Relaxed structures from a DFT study of interstitial Mn in SiGe (F-43m)

They can include metastable forms and reference structures, such as a clean host or a free molecule. Learned potentials proposed many of the starting structures, and made any amorphous part.

A periodic cell (Ge108MnSi108, charge +1, net moment 4 μB), relaxed in HSE06:
217
Lattice="-0.0001 0 -16.6403 16.6402 0 0.0001 0 -16.6402 0" pbc="T T T"
Ge 8.313 -13.874 -16.634
Ge 13.886 -13.886 -16.622
Ge 0.01 -11.092 -16.637
Ge 11.081 -11.081 -16.565
Ge 8.266 -8.266 -16.595
Ge 13.874 -8.313 -16.634
Ge 5.536 -5.536 -16.637
Ge 11.093 -0.01 -16.637
Si 1.386 -15.253 -15.254
Si 4.159 -12.483 -15.252
Si 4.158 -6.931 -15.253
Si 1.387 -4.158 -15.253
Si 6.931 -4.158 -15.253
Si 12.483 -4.159 -15.252
Si 4.158 -1.387 -15.253
Si 15.254 -1.386 -15.254
Si 6.928 -15.26 -15.248
Si 12.471 -15.258 -15.249
Si 9.688 -12.497 -15.234
Si 15.259 -12.471 -15.249
Si 1.392 -9.704 -15.25
Si 6.918 -9.715 -15.239
Si 12.497 -9.688 -15.234
Si 9.715 -6.918 -15.239
Si 15.26 -6.928 -15.248
Si 9.704 -1.392 -15.25
Ge 0 -13.868 -13.868
Ge 5.545 -13.868 -13.865
Ge 11.093 -13.871 -13.858
Ge 2.776 -11.094 -13.865
Ge 8.315 -11.094 -13.856
Ge 13.871 -11.093 -13.858
Ge 0.003 -8.32 -13.865
Ge 5.539 -8.316 -13.86
Ge 11.094 -8.315 -13.856
Ge 2.772 -5.544 -13.866
Ge 8.316 -5.539 -13.86
Ge 13.868 -5.545 -13.865
Ge 0 -2.772 -13.868
Ge 5.544 -2.772 -13.866
Ge 11.094 -2.776 -13.865
Ge 2.772 0 -13.868
Ge 8.32 -0.003 -13.865
Ge 13.868 0 -13.868
Si 4.158 -15.255 -12.481
Si 9.704 -15.258 -12.475
Si 15.254 -15.253 -12.481
Si 1.385 -12.48 -12.482
Si 6.928 -12.482 -12.475
Si 12.48 -12.48 -12.478
Si 4.158 -9.707 -12.476
Si 9.706 -9.706 -12.477
Si 15.258 -9.704 -12.475
Si 1.388 -6.931 -12.48
Si 6.932 -6.932 -12.478
Si 12.482 -6.928 -12.475
Si 4.159 -4.159 -12.48
Si 9.707 -4.158 -12.476
Si 15.255 -4.158 -12.481
Si 1.387 -1.386 -12.481
Si 6.931 -1.388 -12.48
Si 12.48 -1.385 -12.482
Ge 2.77 -13.868 -11.098
Ge 8.318 -13.868 -11.093
Ge 13.868 -13.868 -11.094
Ge 0.003 -11.094 -11.092
Ge 5.545 -11.093 -11.091
Ge 11.094 -11.093 -11.093
Ge 2.774 -8.318 -11.094
Ge 8.319 -8.319 -11.094
Ge 13.868 -8.318 -11.093
Ge 0.001 -5.544 -11.095
Ge 5.545 -5.545 -11.093
Ge 11.093 -5.545 -11.091
Ge 2.773 -2.773 -11.095
Ge 8.318 -2.773 -11.094
Ge 13.868 -2.769 -11.098
Ge 0 0 -11.096
Ge 5.544 -0.001 -11.095
Ge 11.094 -0.002 -11.092
Si 1.387 -15.255 -9.71
Si 6.931 -15.255 -9.71
Si 12.483 -15.256 -9.708
Si 4.154 -12.48 -9.714
Si 9.707 -12.481 -9.71
Si 15.256 -12.483 -9.708
Si 1.391 -9.707 -9.709
Si 6.933 -9.704 -9.707
Si 12.481 -9.707 -9.71
Si 4.16 -6.932 -9.708
Si 9.705 -6.933 -9.707
Si 15.255 -6.931 -9.71
Si 1.387 -4.159 -9.708
Si 6.932 -4.16 -9.708
Si 12.48 -4.154 -9.714
Si 4.159 -1.387 -9.708
Si 9.707 -1.391 -9.709
Si 15.255 -1.387 -9.71
Ge 0.003 -13.868 -8.323
Ge 5.536 -13.871 -8.332
Ge 11.094 -13.867 -8.325
Ge 2.777 -11.093 -8.322
Ge 8.322 -11.094 -8.325
Ge 13.867 -11.094 -8.325
Ge 0.007 -8.316 -8.328
Ge 5.546 -8.319 -8.322
Ge 11.094 -8.322 -8.325
Ge 2.774 -5.545 -8.322
Ge 8.319 -5.546 -8.322
Ge 13.871 -5.536 -8.332
Ge 0.001 -2.772 -8.323
Ge 5.545 -2.774 -8.322
Ge 11.093 -2.777 -8.322
Ge 2.772 -0.001 -8.323
Ge 8.316 -0.007 -8.328
Ge 13.868 -0.003 -8.323
Si 6.913 -12.47 -6.954
Si 12.47 -6.913 -6.954
Si 4.158 -15.255 -6.936
Si 9.715 -15.269 -6.949
Si 15.26 -15.26 -6.939
Si 1.393 -12.482 -6.94
Si 12.489 -12.488 -6.936
Si 4.16 -9.704 -6.935
Si 9.699 -9.699 -6.935
Si 15.269 -9.715 -6.949
Si 1.389 -6.932 -6.936
Si 6.929 -6.929 -6.939
Si 4.16 -4.16 -6.935
Si 9.705 -4.16 -6.935
Si 15.255 -4.158 -6.936
Si 1.388 -1.388 -6.936
Si 6.932 -1.389 -6.936
Si 12.482 -1.393 -6.94
Ge 8.266 -13.913 -5.601
Ge 13.874 -13.874 -5.554
Ge 0.011 -11.094 -5.553
Ge 11.093 -11.093 -5.56
Ge 8.315 -8.315 -5.552
Ge 13.913 -8.266 -5.601
Ge 0.008 -5.539 -5.552
Ge 5.539 -0.007 -5.552
Ge 11.094 -0.011 -5.553
Ge 2.775 -13.868 -5.55
Ge 5.542 -11.094 -5.546
Ge 2.774 -8.319 -5.549
Ge 5.546 -5.546 -5.548
Ge 11.094 -5.542 -5.546
Ge 2.774 -2.774 -5.55
Ge 8.319 -2.774 -5.549
Ge 13.868 -2.774 -5.549
Ge 0.003 -0.003 -5.548
Si 1.393 -15.258 -4.163
Si 6.918 -15.269 -4.152
Si 12.497 -15.273 -4.179
Si 9.661 -12.567 -4.207
Si 4.158 -12.481 -4.161
Si 15.273 -12.497 -4.179
Si 1.391 -9.706 -4.161
Si 6.932 -9.699 -4.169
Si 12.568 -9.661 -4.206
Si 4.16 -6.933 -4.163
Si 9.699 -6.932 -4.169
Si 15.269 -6.918 -4.152
Si 1.391 -4.158 -4.161
Si 6.933 -4.16 -4.163
Si 12.481 -4.158 -4.161
Si 4.158 -1.391 -4.161
Si 9.706 -1.39 -4.161
Si 15.258 -1.392 -4.163
Ge 0.01 -13.871 -2.775
Ge 5.542 -13.867 -2.773
Ge 11.081 -13.942 -2.786
Ge 2.774 -11.093 -2.774
Ge 8.308 -11.092 -2.775
Mn 11.115 -11.115 -2.753
Ge 13.943 -11.081 -2.786
Ge 0.011 -8.315 -2.773
Ge 5.542 -8.322 -2.774
Ge 11.093 -8.308 -2.775
Ge 2.777 -5.545 -2.774
Ge 8.322 -5.542 -2.774
Ge 13.867 -5.542 -2.773
Ge 0.003 -2.776 -2.774
Ge 5.545 -2.777 -2.774
Ge 11.094 -2.774 -2.774
Ge 2.776 -0.003 -2.774
Ge 8.315 -0.011 -2.773
Ge 13.871 -0.01 -2.775
Si 4.159 -15.256 -1.385
Si 9.688 -15.273 -1.371
Si 15.259 -15.259 -1.397
Si 1.39 -12.48 -1.387
Si 6.931 -12.488 -1.379
Si 12.5 -12.499 -1.367
Si 4.158 -9.707 -1.386
Si 15.273 -9.688 -1.37
Si 1.393 -6.928 -1.385
Si 6.913 -6.913 -1.397
Si 12.488 -6.931 -1.379
Si 4.154 -4.154 -1.387
Si 9.707 -4.158 -1.386
Si 15.256 -4.159 -1.385
Si 1.385 -1.385 -1.388
Si 6.928 -1.393 -1.385
Si 12.48 -1.39 -1.387
Si 9.661 -9.661 -1.3
Ge 2.774 -13.868 0
Ge 5.542 -11.094 -0.001
Ge 2.775 -8.318 0.001
Ge 0.003 -5.545 0
Ge 11.094 -5.542 -0.001
Ge 2.77 -2.769 0
Ge 8.318 -2.774 0.001
Ge 13.868 -2.773 0
Ge 0 0 0
Ge 5.545 -0.003 0.001

A periodic cell (Ge108MnSi108, net moment 3 μB), relaxed in HSE06:
217
Lattice="-0.0001 0 -16.6403 16.6402 0 0.0001 0 -16.6402 0" pbc="T T T"
Ge 8.312 -13.875 -16.632
Ge 13.886 -13.876 -16.632
Ge 5.539 -11.098 -16.635
Ge 11.091 -11.097 -16.563
Ge 8.312 -8.301 -16.632
Ge 13.868 -8.319 -16.636
Ge 11.089 -0.008 -16.635
Si 1.386 -15.254 -15.254
Si 12.473 -15.252 -15.256
Si 1.387 -9.705 -15.255
Si 6.936 -9.715 -15.256
Si 4.162 -6.934 -15.255
Si 15.255 -6.933 -15.251
Si 1.387 -4.16 -15.255
Si 6.934 -4.162 -15.254
Si 12.482 -4.161 -15.255
Si 4.159 -1.389 -15.253
Si 15.253 -1.386 -15.255
Si 6.928 -15.259 -15.248
Si 4.153 -12.482 -15.248
Si 9.691 -12.497 -15.237
Si 15.259 -12.47 -15.249
Si 12.491 -9.697 -15.238
Si 9.717 -6.929 -15.249
Si 9.706 -1.394 -15.248
Ge 13.867 -16.636 -13.871
Ge 0.001 -13.866 -13.867
Ge 5.544 -13.867 -13.864
Ge 11.089 -13.873 -13.859
Ge 2.77 -11.093 -13.865
Ge 8.315 -11.098 -13.859
Ge 13.871 -11.091 -13.859
Ge 0.001 -8.321 -13.866
Ge 5.551 -8.321 -13.871
Ge 11.097 -8.317 -13.859
Ge 2.775 -5.547 -13.869
Ge 8.322 -5.546 -13.866
Ge 13.867 -5.547 -13.866
Ge 0.001 -2.772 -13.869
Ge 5.547 -2.774 -13.867
Ge 11.095 -2.778 -13.865
Ge 2.773 0 -13.867
Ge 8.32 -0.004 -13.864
Si 4.159 -15.255 -12.479
Si 9.706 -15.259 -12.473
Si 15.254 -15.252 -12.482
Si 1.386 -12.48 -12.478
Si 6.928 -12.482 -12.473
Si 12.479 -12.481 -12.48
Si 4.164 -9.708 -12.484
Si 9.707 -9.708 -12.48
Si 15.258 -9.706 -12.475
Si 1.389 -6.933 -12.482
Si 6.935 -6.934 -12.482
Si 12.482 -6.93 -12.475
Si 4.161 -4.161 -12.481
Si 9.708 -4.162 -12.478
Si 15.255 -4.159 -12.482
Si 1.387 -1.387 -12.481
Si 6.933 -1.389 -12.479
Si 12.48 -1.383 -12.484
Ge 2.773 -13.867 -11.093
Ge 8.32 -13.868 -11.091
Ge 13.868 -13.867 -11.094
Ge 0.002 -11.094 -11.091
Ge 5.545 -11.093 -11.09
Ge 11.094 -11.094 -11.093
Ge 2.78 -8.319 -11.1
Ge 8.321 -8.32 -11.094
Ge 13.869 -8.319 -11.091
Ge 0.002 -5.545 -11.097
Ge 5.549 -5.547 -11.095
Ge 11.094 -5.546 -11.091
Ge 2.775 -2.773 -11.095
Ge 8.321 -2.774 -11.093
Ge 13.869 -2.768 -11.1
Ge 0.001 0.001 -11.095
Ge 5.547 0 -11.093
Ge 11.095 -0.003 -11.09
Si 1.387 -15.253 -9.707
Si 6.934 -15.254 -9.706
Si 12.482 -15.253 -9.707
Si 4.158 -12.48 -9.706
Si 9.708 -12.48 -9.706
Si 15.255 -12.481 -9.707
Si 1.395 -9.707 -9.715
Si 6.935 -9.705 -9.707
Si 12.481 -9.707 -9.706
Si 4.162 -6.933 -9.709
Si 9.707 -6.933 -9.707
Si 15.256 -6.931 -9.71
Si 1.388 -4.159 -9.708
Si 6.935 -4.16 -9.707
Si 12.481 -4.152 -9.715
Si 4.161 -1.387 -9.707
Si 9.708 -1.389 -9.706
Si 15.255 -1.385 -9.709
Ge 0 -13.868 -8.32
Ge 5.546 -13.866 -8.322
Ge 11.098 -13.864 -8.32
Ge 2.771 -11.094 -8.322
Ge 8.324 -11.09 -8.32
Ge 13.866 -11.096 -8.321
Ge 0.013 -8.317 -8.333
Ge 5.546 -8.32 -8.321
Ge 11.092 -8.322 -8.322
Ge 2.777 -5.545 -8.322
Ge 8.319 -5.547 -8.32
Ge 13.871 -5.535 -8.333
Ge 0.002 -2.771 -8.322
Ge 5.549 -2.772 -8.321
Ge 11.094 -2.776 -8.322
Ge 2.775 0.001 -8.321
Ge 8.322 -0.001 -8.321
Ge 13.867 -0.002 -8.321
Si 15.274 -9.713 -6.953
Si 12.475 -6.914 -6.953
Si 4.162 -15.252 -6.933
Si 9.717 -15.259 -6.939
Si 15.255 -15.257 -6.934
Si 1.387 -12.481 -6.935
Si 6.929 -12.47 -6.939
Si 12.485 -12.482 -6.927
Si 4.155 -9.706 -6.938
Si 9.706 -9.703 -6.927
Si 1.39 -6.931 -6.936
Si 6.931 -6.933 -6.934
Si 4.162 -4.159 -6.935
Si 9.707 -4.161 -6.935
Si 15.256 -4.157 -6.936
Si 1.389 -1.385 -6.935
Si 6.935 -1.386 -6.933
Si 12.482 -1.393 -6.937
Ge 8.312 -13.876 -5.566
Ge 5.539 -11.091 -5.551
Ge 13.924 -8.264 -5.603
Ge 0.013 -5.535 -5.551
Ge 11.097 -0.009 -5.55
Ge 5.551 -16.636 -5.546
Ge 2.775 -13.867 -5.548
Ge 13.868 -13.872 -5.548
Ge 0.002 -11.096 -5.546
Ge 11.111 -11.076 -5.548
Ge 2.771 -8.319 -5.548
Ge 8.316 -8.32 -5.548
Ge 5.546 -5.547 -5.547
Ge 11.092 -5.546 -5.546
Ge 2.78 -2.768 -5.549
Ge 8.321 -2.773 -5.548
Ge 13.869 -2.776 -5.548
Ge 0.001 -0.002 -5.547
Si 1.387 -15.253 -4.162
Si 6.936 -15.252 -4.153
Si 12.492 -15.269 -4.171
Si 4.16 -12.481 -4.159
Si 15.248 -12.482 -4.165
Si 1.386 -9.707 -4.161
Si 6.918 -9.696 -4.171
Si 12.554 -9.634 -4.233
Si 4.155 -6.93 -4.161
Si 9.706 -6.94 -4.165
Si 15.274 -6.914 -4.154
Si 1.395 -4.152 -4.161
Si 6.935 -4.161 -4.162
Si 12.481 -4.161 -4.16
Si 4.164 -1.383 -4.16
Si 9.707 -1.387 -4.159
Si 15.258 -1.393 -4.161
Si 9.674 -12.514 -4.144
Ge 0.001 -13.864 -2.778
Ge 5.539 -13.873 -2.769
Ge 11.091 -13.944 -2.771
Ge 2.773 -11.094 -2.774
Ge 8.243 -11.097 -2.771
Mn 11.094 -11.094 -2.774
Ge 13.869 -11.076 -2.791
Ge 0.002 -8.322 -2.771
Ge 5.539 -8.317 -2.777
Ge 11.111 -8.319 -2.791
Ge 2.771 -5.546 -2.774
Ge 8.324 -5.547 -2.778
Ge 13.866 -5.546 -2.771
Ge 0.002 -2.776 -2.774
Ge 5.545 -2.778 -2.774
Ge 11.094 -2.775 -2.774
Ge 2.77 -0.003 -2.774
Ge 8.315 -0.008 -2.769
Ge 13.871 -0.009 -2.777
Si 4.153 -15.259 -1.386
Si 9.691 -15.271 -1.371
Si 15.259 -15.259 -1.397
Si 1.386 -12.48 -1.388
Si 6.917 -12.497 -1.371
Si 12.464 -12.513 -1.354
Si 4.16 -9.708 -1.387
Si 9.674 -9.723 -1.353
Si 15.248 -9.703 -1.385
Si 1.387 -6.933 -1.386
Si 6.929 -6.929 -1.397
Si 12.485 -6.94 -1.386
Si 4.158 -4.161 -1.388
Si 9.708 -4.162 -1.388
Si 15.255 -4.161 -1.386
Si 1.386 -1.389 -1.388
Si 6.928 -1.394 -1.386
Si 12.479 -1.388 -1.387
Ge 2.771 -13.868 0
Ge 0.001 -11.09 -0.004
Ge 2.775 -8.32 -0.001
Ge 0 -5.547 0.001
Ge 5.546 -5.546 -0.001
Ge 11.098 -5.547 -0.004
Ge 2.773 -2.774 -0.001
Ge 8.32 -2.777 0
Ge 13.868 -2.773 -0.001
Ge 0.002 -0.001 -0.002
Ge 5.544 -0.004 0
